Relaxed crystal structures

Ca3MgAl6O13 (R3m), relaxed in r2SCAN:
{"group": "R3m", "cell": {"a": 12.358, "c": 7.376}, "sites": [["Mg", "3a", 0, 0, 0.3164], ["Ca", "9b", 0.0995, 0.9005, 0.9034], ["Al", "18c", 0.0007, 0.7534, 0.4896], ["O", "9b", 0.0848, 0.9152, 0.4421], ["O", "9b", 0.1826, 0.8174, 0.0764], ["O", "18c", 0.7309, 0.0014, 0.7242], ["O", "3a", 0, 0, 0.037]]}

Ca3ZnAl6O13 (R3m), relaxed in r2SCAN:
{"group": "R3m", "cell": {"a": 12.367, "c": 7.346}, "sites": [["Zn", "3a", 0, 0, 0.3105], ["Ca", "9b", 0.0996, 0.9004, 0.9036], ["Al", "18c", 0.0003, 0.7536, 0.4893], ["O", "9b", 0.0844, 0.9156, 0.4432], ["O", "9b", 0.1823, 0.8177, 0.0761], ["O", "18c", 0.7315, 0.0021, 0.7248], ["O", "3a", 0, 0, 0.0389]]}

CaAl2O4 (I-4), relaxed in r2SCAN:
{"group": "I-4", "cell": {"a": 5.043, "c": 7.493}, "sites": [["Al", "2a", 0, 0, 0], ["Al", "2c", 0, 0.5, 0.25], ["Ca", "2b", 0, 0, 0.5], ["O", "8g", 0.1554, 0.2541, 0.1237]]}

Ca3BeAl6O13 (R3m), relaxed in r2SCAN:
{"group": "R3m", "cell": {"a": 12.245, "c": 7.081}, "sites": [["Be", "3a", 0, 0, 0.3183], ["Ca", "9b", 0.0958, 0.9042, 0.908], ["Al", "18c", 0.0012, 0.758, 0.4768], ["O", "9b", 0.0774, 0.9226, 0.4252], ["O", "9b", 0.1821, 0.8179, 0.0595], ["O", "18c", 0.7392, 0.0078, 0.7212], ["O", "3a", 0, 0, 0.0817]]}

Ca2Al3O6 (I-43m), relaxed in r2SCAN:
{"group": "I-43m", "cell": {"a": 8.986}, "sites": [["Ca", "8c", 0.1744, 0.1744, 0.1744], ["Al", "12d", 0.25, 0.5, 0], ["O", "24g", 0.1449, 0.1449, 0.4222]]}

SrCa3Al6O12 (R3m), relaxed in r2SCAN:
{"group": "R3m", "cell": {"a": 12.822, "c": 7.852}, "sites": [["Sr", "3a", 0, 0, 0.3375], ["Ca", "9b", 0.1206, 0.8794, 0.881], ["Al", "18c", 0.0002, 0.7492, 0.5034], ["O", "9b", 0.0959, 0.9041, 0.481], ["O", "9b", 0.1914, 0.8086, 0.0925], ["O", "18c", 0.7091, 0.9936, 0.7183]]}

Ca3MgAl6O12 (R3m), relaxed in r2SCAN:
{"group": "R3m", "cell": {"a": 12.535, "c": 7.643}, "sites": [["Mg", "3a", 0, 0, 0.3667], ["Ca", "9b", 0.1101, 0.8899, 0.8874], ["Al", "18c", -0.0006, 0.7522, 0.4956], ["O", "9b", 0.0858, 0.9142, 0.469], ["O", "9b", 0.1851, 0.8149, 0.0825], ["O", "18c", 0.7231, 1.0011, 0.72]]}

LiCa3Al6O12 (R3m), relaxed in r2SCAN:
{"group": "R3m", "cell": {"a": 12.731, "c": 7.725}, "sites": [["Li", "3a", 0, 0, 0.4799], ["Ca", "9b", 0.1184, 0.8816, 0.8642], ["Al", "18c", -0.0026, 0.7537, 0.5], ["O", "9b", 0.0875, 0.9125, 0.5073], ["O", "9b", 0.1873, 0.8127, 0.0793], ["O", "18c", 0.7205, 1.0072, 0.719]]}

CaAl2O4 (R3m), relaxed in r2SCAN:
{"group": "R3m", "cell": {"a": 13.299, "c": 7.821}, "sites": [["Ca", "9b", 0.1456, 0.8544, 0.84], ["Al", "18c", 0.9972, 0.7546, 0.5133], ["O", "9b", 0.103, 0.897, 0.553], ["O", "9b", 0.1977, 0.8023, 0.0927], ["O", "18c", 0.7051, 0.007, 0.7186]]}

LiCa3Al6O12 (Cmm2), relaxed in r2SCAN:
{"group": "Cmm2", "cell": {"a": 12.762, "b": 12.69, "c": 9.02}, "sites": [["Ca", "4d", 0.1755, 0, 0.174], ["Ca", "4e", 0, 0.1837, 0.8192], ["Ca", "4d", 0.6988, 0, 0.7077], ["Li", "4e", 0, 0.741, 0.2594], ["Al", "8f", 0.3785, 0.1293, 0.0009], ["Al", "8f", 0.1214, 0.1273, 0.4894], ["Al", "4c", 0.25, 0.25, 0.2429], ["Al", "4c", 0.25, 0.25, 0.7391], ["O", "4d", 0.1407, 0, 0.4179], ["O", "4e", 0, 0.1467, 0.5751], ["O", "8f", 0.2796, 0.1394, 0.1328], ["O", "8f", 0.141, 0.2938, 0.8395], ["O", "4d", 0.6281, 0, 0.9322], ["O", "8f", 0.7876, 0.1403, 0.6351], ["O", "4e", 0, 0.6721, 0.068], ["O", "8f", 0.6359, 0.2868, 0.3395]]}

LiCa3Al6O12 (P63mc), relaxed in r2SCAN:
{"group": "P6_3mc", "cell": {"a": 12.806, "c": 5.303}, "sites": [["Li", "2b", "1/3", "2/3", 0.6959], ["Ca", "6c", 0.1497, 0.8503, 0.2715], ["Al", "12d", 0.0847, 0.42, 0.75], ["O", "6c", 0.1896, 0.8104, 0.6529], ["O", "6c", 0.4253, 0.5747, 0.718], ["O", "12d", 0.0404, 0.3644, 0.0584]]}
